Relaxed structures: amorphous SiO2/HfO2 with an oxide layer of 50% Gd and 50% Sn

Each slab has the added oxide between SiO2 below and HfO2 above. Learned potentials melted, quenched and relaxed it. DFT then relaxed only its middle, for up to 12 steps.

A slab (Gd4Hf24O110Si24Sn4), relaxed in r2SCAN:
166
Lattice="10.5 0 0 0 10.5 0 0 0 29" pbc="T T F"
O 5.078 5.465 5.15
O 4.267 8.167 5.096
O 4.216 2.88 5.225
O 3.462 0.288 5.339
O 9.48 2.924 5.536
O 1.594 2.156 5.618
O 6.843 3.628 5.589
O 1.657 8.867 5.735
Si 5.261 3.991 5.85
Si 5.203 6.975 5.775
Si 3.259 9.254 5.846
Si 3.172 1.799 5.896
O 6.788 7.422 5.878
O 10.28 0.239 5.972
O 8.656 5.58 6.059
O 9.494 8.159 6.107
Si 0.085 1.847 6.168
Si 8.335 3.964 6.163
Si 8.275 7.118 6.539
Si 0.212 9.227 6.459
O 4.516 6.729 7.215
O 3.715 9.208 7.417
O 3.427 1.845 7.506
O 4.916 3.97 7.462
O 8.313 3.641 7.744
O 0.013 2.103 7.769
O 0.502 9.185 8.077
O 8.092 7.309 8.16
Si 3.869 7.798 8.215
Si 4.4 2.756 8.435
Si 9.313 2.744 8.637
O 2.362 7.375 8.643
O 6.771 9.756 8.698
O 5.733 1.923 8.83
O 8.315 1.469 9.017
Si 7.725 8.51 9.231
Si 6.86 0.811 9.31
Si 0.077 9.092 9.63
O 3.644 3.409 9.651
O 4.603 8.074 9.658
O 8.999 9.344 9.728
Si 1.723 6.84 10.026
O 0.266 7.505 10.011
O 9.626 3.48 10.05
O 1.686 5.222 10.099
O 7.33 7.644 10.566
O 0.812 10.128 10.588
Si 2.598 4.022 10.709
O 6.69 0.477 10.914
Si 3.941 8.404 11.141
O 2.596 7.471 11.241
O 1.783 2.805 11.316
Si 8.766 3.765 11.399
O 8.118 5.241 11.406
O 3.634 9.934 11.476
O 7.53 2.761 11.587
Si 8.126 6.834 11.703
O 3.587 4.783 11.801
Gd 1.98 0.753 11.902
Si 7.15 1.312 12.204
O 9.578 7.196 12.271
O 4.899 7.767 12.312
O 9.659 3.456 12.73
O 8.392 0.652 13.068
O 7.298 7.184 13.142
O 5.921 1.539 13.236
Sn 3.727 4.271 13.619
Si 5.816 7.758 13.597
O 3.197 2.36 13.695
O 0.652 1.669 14.171
Si 10.191 3.067 14.182
O 5.605 4.13 14.325
Gd 9.463 7.356 14.34
O 5.865 9.218 14.336
O 0.027 9.347 14.446
O 0.178 4.505 14.748
Hf 9.171 0.338 14.839
O 5.435 6.749 14.793
O 2.966 5.333 15.036
Sn 6.008 2.233 15.055
O 9.142 2.44 15.307
Sn 2.438 1.699 15.395
O 7.156 0.685 15.644
O 8.165 9.04 15.553
O 0.878 7.098 15.7
Si 6.617 9.618 15.721
O 2.626 10.257 15.669
Hf 6.283 5.337 15.852
O 8.174 6.29 16.031
O 4.362 1.994 16.141
Hf 1.141 9.065 16.084
Sn 1.381 5.161 16.204
O 6.945 3.425 16.403
O 1.794 3.113 16.64
O 10.286 0.065 16.71
O 5.699 9.477 17.05
O 4.821 5.245 17.079
Gd 8.928 3.074 17.533
O 10.183 5.338 17.539
Si 8.814 6.272 17.548
O 0.695 8.562 18.013
Gd 3.886 3.105 18.069
O 2.351 5.167 18.123
O 7.81 5.116 18.171
O 8.589 7.799 18.248
O 2.752 1.041 18.27
O 8.377 1.035 18.308
O 3.333 8.238 18.338
Hf 9.577 9.795 18.432
Hf 4.309 10.143 18.494
Hf 4.08 6.325 18.592
O 5.337 1.496 18.788
O 5.868 6.876 19.188
O 0.293 3.028 19.343
O 4.913 4.535 19.5
Hf 6.976 1.078 19.752
Hf 1.555 1.431 19.813
Hf 1.257 4.838 19.829
Hf 1.712 8.242 19.752
O 5.796 9.735 19.794
O 0.385 10.255 19.81
Hf 6.773 4.889 19.888
Hf 7.146 8.168 19.864
O 0.48 6.611 19.961
O 7.655 3.029 20.092
O 8.282 9.876 20.216
O 2.733 3.064 20.265
O 2.963 6.502 20.31
O 2.968 9.976 20.287
O 8.034 6.443 20.445
O 6.933 1.248 21.93
O 1.684 1.251 21.929
O 1.684 4.749 21.931
O 6.931 4.75 21.931
O 6.934 8.246 21.928
O 1.683 8.25 21.928
O 9.464 1.247 22.129
O 4.211 1.251 22.13
O 9.461 4.745 22.13
O 4.211 4.753 22.129
O 9.462 8.248 22.127
O 4.212 8.251 22.127
Hf 3.101 3.001 22.414
Hf 8.351 2.996 22.415
Hf 3.1 6.502 22.414
Hf 8.351 6.497 22.414
Hf 3.101 9.999 22.414
Hf 8.352 9.998 22.414
Hf 0.44 1.246 23.517
Hf 5.686 1.249 23.516
Hf 0.437 4.745 23.517
Hf 5.686 4.75 23.517
Hf 0.436 8.246 23.515
Hf 5.689 8.249 23.516
O 1.735 2.998 23.887
O 4.541 3.002 23.942
O 6.981 2.998 23.886
O 9.794 2.995 23.942
O 1.735 6.5 23.888
O 4.544 6.503 23.941
O 6.985 6.501 23.888
O 9.794 6.496 23.939
O 1.735 9.998 23.887
O 4.543 9.999 23.941
O 6.984 10.001 23.886
O 9.794 9.996 23.941

A slab (Gd4Hf24O110Si24Sn4), relaxed in r2SCAN:
166
Lattice="10.5 0 0 0 10.5 0 0 0 29" pbc="T T F"
O 6.141 0.869 5.038
O 5.346 5.989 5.216
O 4.824 8.987 5.159
O 8.602 1.873 5.325
O 6.362 3.542 5.265
O 3.577 0.885 5.659
Si 7.016 2.098 5.665
Si 4.957 0.007 5.766
O 0.947 1.643 5.799
O 10.083 3.88 5.788
O 9.335 6.486 5.849
Si 5.143 7.518 5.826
O 1.465 5.712 5.893
Si 9.977 2.309 6.134
Si 5.979 4.816 6.195
Si 10.425 5.354 6.344
O 6.708 7.78 6.306
Si 2.174 0.802 6.479
O 1.809 9.721 6.451
Si 7.979 6.825 6.724
O 3.753 7.246 6.689
O 7.331 5.355 6.914
Si 2.366 6.455 7.043
O 6.782 2.084 7.278
O 5.356 10.391 7.364
O 5.014 4.557 7.475
O 1.222 7.476 7.589
O 9.706 1.882 7.68
Si 1.21 9.049 7.798
O 10.347 5.186 7.96
O 8.545 7.534 8.044
Si 6.513 0.741 8.135
O 2.41 1.189 8.075
O 10.334 9.829 8.074
O 2.702 5.34 8.17
O 7.905 10.429 8.153
Si 9.359 0.531 8.515
Si 4.13 4.897 8.791
O 2.057 9.406 9.158
Si 2.394 0.453 9.527
O 6.053 1.23 9.594
Si 10.212 4.91 9.575
Si 8.661 7.402 9.637
O 4.773 6.138 9.652
O 3.942 3.65 9.796
O 8.901 5.792 10.016
O 9.373 0.883 10.08
O 10.137 3.377 10.147
O 7.245 8.026 10.161
O 9.887 8.161 10.33
O 3.751 0.312 10.369
O 1.029 5.462 10.384
O 1.391 1.308 10.488
Si 10.385 1.907 10.837
Si 5.187 0.805 10.889
Si 4.653 6.339 11.268
Si 4.136 3.597 11.416
O 3.069 6.53 11.649
Si 6.714 8.594 11.588
O 6.014 10.08 11.563
O 4.854 2.19 11.743
Si 1.868 5.434 11.75
O 5.065 4.86 11.888
O 5.508 7.518 11.915
O 2.622 3.969 12.045
O 10.185 1.785 12.422
Gd 10.071 8.181 12.434
O 7.983 8.567 12.586
O 0.805 5.998 12.889
O 4.243 0.418 13.637
O 0.442 9.87 13.669
O 7.549 1.02 13.775
Sn 9.436 0.768 14.099
Gd 2.261 0.957 14.06
O 6.382 8.788 14.395
Sn 5.882 0.318 14.612
Si 0.523 6.156 14.559
O 9.784 7.268 14.658
Sn 4.952 5.91 14.841
O 0.201 1.895 15.051
O 0.028 4.755 15.126
O 1.783 6.933 15.17
O 2.718 2.614 15.398
O 4.951 3.936 15.435
Gd 0.869 8.845 15.824
O 5.69 8.989 15.778
O 9.366 10.093 15.943
Gd 7.794 8.117 15.96
O 2.379 10.406 16.017
Sn 0.925 3.323 16.16
O 6.387 6.274 16.248
O 5.943 1.192 16.343
Si 3.792 3.462 16.443
O 2.531 4.604 16.605
O 3.766 2.252 17.663
O 0.803 1.772 17.774
O 7.733 9.634 17.834
O 0.359 4.236 17.875
O 4.489 4.534 17.902
O 0.758 9.67 17.911
Hf 2.525 0.41 18.005
O 7.872 4.549 18.047
O 0.806 6.908 17.994
O 8.097 7.066 17.983
Hf 9.493 0.339 18.095
Hf 6.179 0.453 18.131
O 7.953 1.689 18.104
O 4.231 7.064 18.065
O 4.353 10.033 18.072
Hf 6.155 5.707 18.205
Hf 2.642 5.821 18.266
Hf 9.541 5.624 18.509
Hf 0.768 2.97 19.52
Hf 4.276 3.145 19.503
Hf 7.796 3.111 19.511
Hf 0.813 8.331 19.524
Hf 7.792 8.361 19.54
Hf 4.308 8.491 19.498
O 2.497 4.274 19.56
O 2.511 9.482 19.597
O 9.519 9.475 19.631
O 6.058 4.203 19.744
O 6.105 9.46 19.743
O 5.902 1.707 19.775
O 9.7 1.631 19.902
O 2.531 1.706 19.888
O 6.163 6.926 19.872
O 9.545 4.215 19.952
O 2.503 6.986 19.991
O 9.603 6.956 20.024
O 0.805 2.829 21.606
O 4.299 2.831 21.604
O 7.807 2.828 21.603
O 0.804 8.078 21.601
O 4.299 8.081 21.601
O 7.807 8.079 21.599
O 0.808 0.302 21.796
O 4.307 0.306 21.795
O 7.808 0.303 21.797
O 0.81 5.551 21.797
O 4.307 5.554 21.796
O 7.809 5.552 21.791
Hf 2.557 1.423 22.089
Hf 6.058 1.421 22.087
Hf 9.559 1.42 22.088
Hf 2.557 6.671 22.087
Hf 6.059 6.67 22.082
Hf 9.56 6.669 22.084
Hf 0.808 4.085 23.19
Hf 4.307 4.088 23.187
Hf 7.809 4.087 23.184
Hf 0.807 9.334 23.186
Hf 4.306 9.337 23.185
Hf 7.808 9.333 23.184
O 2.556 2.795 23.561
O 6.056 2.796 23.555
O 9.558 2.793 23.559
O 2.56 5.237 23.617
O 6.06 5.236 23.611
O 9.557 5.236 23.613
O 2.555 8.045 23.557
O 6.057 8.044 23.55
O 9.557 8.042 23.553
O 2.558 10.487 23.615
O 6.057 10.484 23.614
O 9.558 10.483 23.615

A slab (Gd4Hf24O110Si24Sn4), relaxed in r2SCAN:
166
Lattice="10.5 0 0 0 10.5 0 0 0 29" pbc="T T F"
O 1.266 4.502 5.097
O 0.423 7.21 5.206
O 9.204 5.132 5.274
O 2.024 1.841 5.423
O 6.231 4.824 5.462
O 7.524 7.031 5.531
O 1.295 9.807 5.491
O 9.134 9.117 5.646
O 6.347 9.361 5.612
Si 0.225 5.643 5.662
O 3.734 3.728 5.806
Si 2.143 3.384 5.926
Si 7.704 5.474 5.869
Si 0.193 8.676 5.931
O 3.873 10.435 6.015
Si 7.675 8.526 6.093
Si 2.305 0.413 6.156
Si 4.957 4.532 6.491
Si 5.14 9.681 6.688
O 4.251 5.845 7.129
O 0.579 5.734 7.256
O 7.866 5.01 7.417
O 4.654 8.32 7.427
O 1.551 3.405 7.468
O 0.396 8.59 7.523
O 2.048 0.667 7.74
O 5.615 3.677 7.708
O 7.579 8.41 7.718
O 5.914 10.472 7.889
O 7.849 2.363 8.157
Si 7.139 3.821 8.237
Si 4.088 7.032 8.217
Si 1.022 4.642 8.38
O 2.556 7.418 8.567
Si 7.001 9.549 8.712
Si 1.189 8.236 8.871
O 8.149 0.018 9.288
Si 2.343 0.35 9.318
O 10.183 4.71 9.328
O 2.243 4.809 9.49
O 4.906 6.559 9.516
Si 7.904 1.584 9.611
O 1.423 9.581 9.715
O 3.87 10.422 9.665
O 6.965 4.275 9.777
O 0.275 7.267 9.79
O 6.129 8.968 9.939
O 1.942 1.552 10.322
O 4.396 3.551 10.312
O 6.485 1.873 10.371
Si 10.081 5.943 10.444
O 9.091 2.023 10.63
Si 5.967 3.397 10.747
Si 4.837 9.625 10.693
Si 3.116 4.409 10.805
O 8.564 6.434 10.864
Si 4.716 6.84 11.099
O 4.024 8.306 11.273
O 3.604 5.763 11.626
O 0.349 5.41 11.726
Si 1.991 1.904 11.915
O 6.111 6.762 11.9
O 5.402 10.461 11.918
O 2.37 3.512 11.97
Si 7.708 7.056 12.078
Si 9.321 1.926 12.23
O 6.13 3.909 12.222
O 7.961 8.649 12.269
O 0.448 1.984 12.485
O 8.668 0.586 12.821
O 2.891 0.966 12.836
O 8.83 3.209 13.074
Gd 0.225 4.325 13.528
O 8.119 6.393 13.53
Si 8.077 9.74 13.452
Sn 4.64 0.275 13.67
O 0.57 6.707 13.963
Gd 7.051 4.273 14.064
Sn 2.254 7.735 14.063
O 5.482 2.025 14.153
O 3.953 8.828 14.21
O 6.74 9.936 14.356
O 9.236 9.19 14.546
O 1.684 9.358 15.047
Sn 9.348 7.019 15.149
O 1.621 4.013 15.259
O 0.29 1.385 15.384
O 5.085 4.501 15.423
O 9.132 4.979 15.386
O 4.341 0.326 15.731
O 3.045 6.947 15.71
Hf 0.026 10.064 15.937
Hf 5.288 2.396 16.026
O 7.249 3.076 16.039
Sn 3.251 4.925 15.98
O 7.896 7.659 16.405
Hf 3.347 9.243 16.391
O 0.18 7.829 16.523
Gd 6.883 9.665 16.623
Hf 1.354 2.44 16.686
O 3.441 2.928 16.681
O 1.873 0.317 17.158
Hf 8.54 4.039 17.208
O 4.997 8.739 17.399
O 9.13 10.275 17.412
O 6.013 1.128 17.541
O 10.173 3.041 17.466
O 6.897 5.497 17.663
O 2.338 5.324 17.752
O 9.668 5.754 17.9
Hf 0.859 6.925 18.283
Hf 8.163 7.005 18.336
O 2.466 8.722 18.44
O 2.017 2.417 18.863
O 7.239 8.769 18.913
O 7.239 3.27 18.957
Hf 2.255 0.31 19.141
O 9.871 8.065 19.121
Hf 6.015 4.855 19.35
Hf 5.993 1.748 19.358
O 4.585 3.328 19.382
Hf 9.129 9.922 19.387
Hf 2.636 4.27 19.45
Gd 5.024 8.495 19.566
O 4.246 0.367 19.813
O 4.282 5.949 19.837
O 0.444 0.303 19.864
O 1.097 5.722 19.875
O 7.606 0.672 19.964
O 7.441 6.115 20.004
O 2.404 4.493 21.546
O 5.907 4.484 21.549
O 9.403 4.488 21.546
O 2.398 9.739 21.546
O 9.395 9.738 21.549
O 5.905 9.735 21.551
O 2.404 1.763 21.747
O 2.402 7.015 21.732
O 5.901 7.009 21.739
O 9.399 7.012 21.736
O 5.904 1.76 21.754
O 9.402 1.763 21.75
Hf 0.651 0.649 22.035
Hf 4.152 0.649 22.042
Hf 7.653 0.646 22.043
Hf 0.65 5.898 22.024
Hf 4.149 5.896 22.03
Hf 7.651 5.893 22.03
Hf 2.404 3.235 23.132
Hf 5.905 3.231 23.136
Hf 9.405 3.234 23.134
Hf 2.4 8.479 23.125
Hf 5.902 8.476 23.13
Hf 9.4 8.477 23.128
O 0.653 4.523 23.497
O 4.151 4.522 23.502
O 7.656 4.521 23.504
O 0.647 9.768 23.5
O 4.146 9.767 23.504
O 7.649 9.765 23.509
O 0.655 2.083 23.563
O 4.153 2.083 23.568
O 7.655 2.08 23.571
O 0.651 7.327 23.552
O 4.148 7.327 23.556
O 7.65 7.325 23.556

A slab (Gd4Hf24O110Si24Sn4), relaxed in r2SCAN:
166
Lattice="10.5 0 0 0 10.5 0 0 0 30" pbc="T T F"
O 4.432 2.27 5.47
O 1.666 3.479 5.587
O 6.175 0.134 5.755
O 9.395 3.806 5.814
O 7.003 2.709 5.888
O 8.606 9.774 6.139
Si 5.783 1.675 6.197
Si 3.135 2.977 6.203
O 7.207 5.324 6.43
O 6.801 7.912 6.412
Si 0.353 3.848 6.538
Si 7.929 3.869 6.541
O 0.163 8.031 6.462
Si 7.053 9.508 6.582
O 0.58 0.2 6.695
O 3.737 4.37 6.768
O 2.503 6.864 6.915
Si 10.016 9.482 6.878
O 2.725 1.775 7.208
O 0.433 5.36 7.155
Si 6.63 6.561 7.317
Si 0.928 6.899 7.368
Si 3.577 5.791 7.514
O 5.041 6.431 7.606
Si 1.262 1.297 7.698
O 0.365 2.667 7.685
O 5.627 1.62 7.832
O 8.175 3.65 8.127
O 6.676 9.743 8.154
O 9.646 9.429 8.447
O 7.392 6.573 8.761
Si 6.426 0.661 8.889
O 2.892 5.455 8.945
O 0.65 7.372 8.923
O 1.536 0.612 9.127
O 7.923 1.244 9.152
Si 7.983 2.842 9.513
Si 10.207 8.487 9.644
O 5.492 0.234 10.088
O 6.569 3.041 10.332
Si 7.652 6.902 10.337
O 8.991 7.798 10.436
O 9.189 3.313 10.492
Si 3.503 5.634 10.463
O 4.157 7.125 10.556
Si 1.437 0.205 10.666
O 0.516 9.367 10.746
O 4.499 4.424 10.969
O 2.953 10.377 11.04
O 7.88 5.483 11.078
O 6.532 7.631 11.235
Si 4.486 0.242 11.332
Si 5.433 3.197 11.502
O 2.26 5.613 11.456
O 0.86 1.375 11.628
Si 9.01 4.476 11.618
O 4.597 1.813 11.766
Si 5.012 7.804 11.794
O 10.293 5.384 11.965
O 4.903 9.402 12.172
Si 1.258 5.167 12.601
O 6.121 3.445 12.961
O 1.531 3.617 12.974
O 8.658 3.793 13.017
Si 1.263 2.021 13.081
O 4.499 6.977 13.087
O 2.557 1.183 13.61
O 7.721 1.377 13.735
Si 7.472 2.984 13.772
O 1.448 6.216 13.85
O 0.081 1.836 14.167
Sn 9.26 0.43 14.586
Hf 3.286 6.742 14.634
O 0.364 9.578 14.592
O 3.094 8.618 14.889
O 8.322 9.159 14.873
Gd 9.884 7.5 15.021
Sn 2.174 10.318 14.969
O 7.523 3.486 15.31
O 2.964 4.519 15.475
O 4.99 6.088 15.53
O 7.838 6.426 15.603
O 10.125 5.427 15.859
Si 6.376 6.466 16.256
O 2.518 0.679 16.624
O 9.139 0.76 16.586
Hf 8.437 4.504 16.722
Sn 1.269 4.799 16.716
O 2.469 6.618 16.837
Sn 4.346 4.52 16.972
Gd 7.921 9.312 17.03
O 6.4 5.115 17.213
O 6.134 7.778 17.186
O 9.719 8.037 17.197
O 10.222 3.379 17.255
O 4.91 2.85 17.89
O 2.456 3.852 17.997
O 7.8 3.017 18.188
Hf 9.53 1.817 18.276
Gd 2.913 1.633 18.423
O 8.495 5.613 18.579
O 4.434 5.703 18.711
O 0.819 5.82 18.68
O 7.857 0.438 18.791
O 4.851 0.468 18.756
Hf 2.615 6.952 18.829
O 0.748 0.966 18.919
Hf 6.307 1.901 19.031
Hf 9.808 7.213 19.064
O 7.861 8.162 19.052
Hf 6.008 7.274 19.259
O 4.163 8.226 19.326
O 1.322 8.386 19.258
O 9.602 3.201 20.042
Hf 8.149 4.51 20.25
O 6.249 3.417 20.343
Gd 1.09 4.216 20.274
O 3.101 3.115 20.41
Hf 4.461 4.476 20.432
Hf 4.601 9.906 20.395
Hf 0.787 10.033 20.354
O 9.736 8.657 20.522
Hf 7.998 9.727 20.459
O 2.732 0.211 20.685
O 2.799 5.892 20.718
O 6.262 5.922 20.731
O 6.194 8.674 20.706
O 9.635 5.866 20.834
O 9.604 0.594 20.891
O 6.258 0.718 20.85
O 0.977 4.727 22.471
O 4.476 4.73 22.469
O 7.986 4.729 22.471
O 0.978 9.978 22.47
O 4.48 9.982 22.47
O 7.986 9.977 22.471
O 0.978 2.006 22.666
O 4.474 2.009 22.663
O 7.975 2.006 22.668
O 0.974 7.256 22.67
O 4.474 7.257 22.666
O 7.972 7.255 22.669
Hf 2.725 0.894 22.954
Hf 6.224 0.896 22.955
Hf 9.726 0.893 22.954
Hf 2.723 6.145 22.956
Hf 6.222 6.144 22.957
Hf 9.723 6.143 22.957
Hf 0.977 3.479 24.055
Hf 4.475 3.48 24.054
Hf 7.978 3.479 24.055
Hf 0.975 8.73 24.056
Hf 4.475 8.73 24.055
Hf 7.975 8.729 24.056
O 2.725 4.775 24.428
O 6.226 4.774 24.426
O 9.728 4.774 24.43
O 2.725 10.025 24.426
O 6.227 10.024 24.425
O 9.727 10.023 24.428
O 2.727 2.334 24.48
O 6.223 2.334 24.479
O 9.727 2.333 24.478
O 2.726 7.585 24.481
O 6.221 7.583 24.483
O 9.722 7.583 24.48

A slab (Gd4Hf24O110Si24Sn4), relaxed in r2SCAN:
166
Lattice="10.5 0 0 0 10.5 0 0 0 29" pbc="T T F"
O 7.487 4.775 5.066
O 4.785 4.361 5.175
O 6.222 2.207 5.338
O 2.153 3.563 5.535
O 9.976 4.324 5.499
O 9.567 6.902 5.531
Si 6.265 3.812 5.624
O 0.274 1.742 5.825
Si 8.825 5.439 5.829
O 1.538 8.068 5.751
O 9.984 9.557 5.92
O 6.051 10.086 5.898
O 8.296 1.01 5.991
Si 0.625 3.317 6.069
Si 3.409 4.463 6.058
O 2.889 5.972 6.08
O 4.306 8.141 6.155
Si 6.728 1.001 6.322
Si 10.488 8.053 6.269
Si 9.77 0.587 6.412
Si 2.859 7.511 6.519
Si 5.507 8.925 6.901
O 6.395 3.799 7.244
O 8.242 5.737 7.315
O 6.797 7.999 7.339
O 0.604 3.731 7.623
O 3.838 4.085 7.592
O 6.477 1.127 7.949
O 0.049 7.833 7.92
O 9.853 0.628 8.019
Si 7.15 6.618 8.132
O 2.609 7.785 8.103
O 4.895 9.647 8.219
Si 5.287 4.387 8.254
O 5.663 5.964 8.32
Si 1.236 7.257 8.888
Si 0.617 4.093 9.162
O 0.762 5.709 9.18
Si 9.569 1.56 9.402
Si 6.416 1.779 9.417
O 5.703 3.302 9.476
O 9.809 3.198 9.572
O 7.691 7.085 9.583
Si 4.464 10.015 9.742
O 7.989 1.552 9.901
O 2.884 10.478 9.947
O 1.838 3.542 10.064
O 5.406 0.779 10.226
O 0.253 0.908 10.305
O 1.588 7.806 10.35
O 4.8 8.688 10.644
O 9.705 8.225 10.806
Si 1.666 0.43 10.96
Si 8.193 7.724 10.972
O 7.511 9.146 11.521
Si 2.141 3.281 11.634
Si 0.63 8.261 11.581
O 2.215 1.67 11.877
O 3.614 3.982 11.9
O 1.195 9.739 11.957
O 8.005 6.61 12.124
Si 4.478 8.374 12.212
O 3.482 7.175 12.409
O 1.192 4.01 12.694
O 4.06 9.916 12.678
O 6.05 4.417 12.878
O 0.559 7.328 12.864
O 4.863 2.045 13.1
Si 4.66 3.665 13.099
O 5.714 8.028 13.289
Gd 2.048 5.928 13.36
Sn 7.467 9.217 13.462
Si 4.642 0.555 13.627
Sn 7.266 5.745 13.702
O 6.104 0.052 14.267
O 3.834 4.108 14.499
O 8.784 4.801 14.483
O 7.735 7.646 14.727
O 8.998 9.708 14.789
O 3.69 0.619 14.944
O 3.234 7.924 15.327
O 6.111 5.62 15.357
O 1.107 0.401 15.562
O 1.177 5.683 15.565
Gd 2.352 2.43 15.688
Gd 5.511 7.805 15.737
O 7.879 1.501 16.029
O 0.123 2.899 15.999
Hf 9.942 4.771 15.963
Si 8.575 8.586 16.057
O 5.145 2.442 16.157
Sn 2.725 9.797 16.198
Hf 9.747 0.954 16.267
Hf 6.139 0.755 16.411
Hf 4.94 4.354 16.393
O 7.105 9.25 16.533
O 9.044 7.083 16.721
Hf 2.529 6.586 16.761
O 4.729 9.574 17.085
O 2.968 4.185 17.17
O 4.53 6.336 17.227
O 9.497 9.556 17.17
O 2.715 0.98 17.439
O 1.956 8.461 17.468
O 9.285 4.671 17.891
O 5.838 4.249 18.236
O 9.639 1.315 18.283
O 5.947 1.001 18.427
O 1.969 6.168 18.578
O 6.946 7.63 18.562
Hf 8.785 6.573 18.697
Hf 5.68 9.436 19.083
O 1.125 2.649 19.21
Hf 5.595 6.202 19.169
Hf 9.449 9.909 19.177
Hf 2.488 1.141 19.339
Hf 2.364 4.305 19.284
O 10.051 7.933 19.27
Sn 9.655 3.235 19.382
Hf 5.894 2.709 19.518
O 4.454 7.852 19.451
O 3.769 2.65 19.555
Gd 2.047 8.082 19.605
O 7.798 2.703 19.739
O 7.487 5.564 19.922
O 7.575 10.069 19.864
O 0.841 10.335 19.882
O 3.976 10.363 19.918
O 0.408 4.907 19.958
O 4.037 5.225 19.995
O 2.326 3.826 21.533
O 5.829 3.822 21.531
O 9.323 3.824 21.53
O 2.33 9.075 21.537
O 5.824 9.074 21.531
O 9.325 9.073 21.533
O 2.326 1.103 21.729
O 5.824 1.102 21.73
O 9.326 1.1 21.727
O 2.327 6.354 21.727
O 5.827 6.351 21.725
O 9.327 6.352 21.728
Hf 0.576 5.24 22.015
Hf 4.076 5.239 22.014
Hf 7.575 5.239 22.014
Hf 0.576 10.49 22.018
Hf 4.075 10.488 22.019
Hf 7.574 10.489 22.015
Hf 2.326 2.576 23.117
Hf 5.825 2.576 23.118
Hf 9.325 2.577 23.115
Hf 2.328 7.824 23.119
Hf 5.827 7.825 23.115
Hf 9.326 7.825 23.118
O 0.575 1.431 23.542
O 4.074 1.429 23.544
O 7.576 1.431 23.54
O 0.573 3.873 23.489
O 4.077 3.871 23.489
O 7.576 3.873 23.491
O 0.577 6.68 23.542
O 4.077 6.678 23.54
O 7.576 6.68 23.539
O 0.575 9.121 23.493
O 4.079 9.12 23.495
O 7.573 9.122 23.49
